Relaxed crystal structures

FeCoAs (P-62m), relaxed in PBE:
{"group": "P-62m", "cell": {"a": 5.977, "c": 3.594}, "sites": [["Co", "3f", 0.2554, 0, 0], ["Fe", "3g", 0.5964, 0, 0.5], ["As", "2c", "1/3", "2/3", 0], ["As", "1b", 0, 0, 0.5]]}

Fe2As (P-62m), relaxed in PBE:
{"group": "P-62m", "cell": {"a": 6.061, "c": 3.551}, "sites": [["Fe", "3f", 0.2548, 0, 0], ["Fe", "3g", 0.5888, 0, 0.5], ["As", "2c", "1/3", "2/3", 0], ["As", "1b", 0, 0, 0.5]]}

Mn3Fe2RuAs3 (Amm2), relaxed in PBE:
{"group": "Amm2", "cell": {"a": 3.461, "b": 10.981, "c": 6.453}, "sites": [["Ru", "2a", 0, 0, 0.262], ["Fe", "4d", 0, 0.1289, 0.875], ["Mn", "2b", 0.5, 0, 0.6113], ["Mn", "4e", 0.5, 0.2941, 0.704], ["As", "4d", 0, 0.3316, 0.0086], ["As", "2b", 0.5, 0, 0.9988]]}

FeRhAs (Pnma), relaxed in PBE:
{"group": "Pnma", "cell": {"a": 6.205, "b": 3.72, "c": 7.078}, "sites": [["Rh", "4c", 0.0344, 0.25, 0.6628], ["Fe", "4c", 0.1247, 0.25, 0.0553], ["As", "4c", 0.7505, 0.25, 0.1345]]}

Mn2Fe4As3 (Amm2), relaxed in PBE:
{"group": "Amm2", "cell": {"a": 3.509, "b": 10.621, "c": 6.204}, "sites": [["Fe", "2a", 0, 0, 0.26], ["Fe", "4d", 0, 0.1272, 0.8823], ["Fe", "2b", 0.5, 0, 0.5938], ["Mn", "4e", 0.5, 0.3, 0.7201], ["As", "4d", 0, 0.3328, 0.0147], ["As", "2b", 0.5, 0, 0.9952]]}

Mn4Fe2As3 (Amm2), relaxed in PBE:
{"group": "Amm2", "cell": {"a": 3.35, "b": 10.991, "c": 6.389}, "sites": [["Mn", "2a", 0, 0, 0.262], ["Fe", "4d", 0, 0.13, 0.871], ["Mn", "2b", 0.5, 0, 0.605], ["Mn", "4e", 0.5, 0.2996, 0.7031], ["As", "4d", 0, 0.3334, 0.0023], ["As", "2b", 0.5, 0, 1.0034]]}

MnFeAs (Pnma), relaxed in PBE:
{"group": "Pnma", "cell": {"a": 5.98, "b": 3.73, "c": 6.993}, "sites": [["Mn", "4c", 0.0293, 0.25, 0.6803], ["Fe", "4c", 0.1547, 0.25, 0.0608], ["As", "4c", 0.7685, 0.25, 0.1243]]}
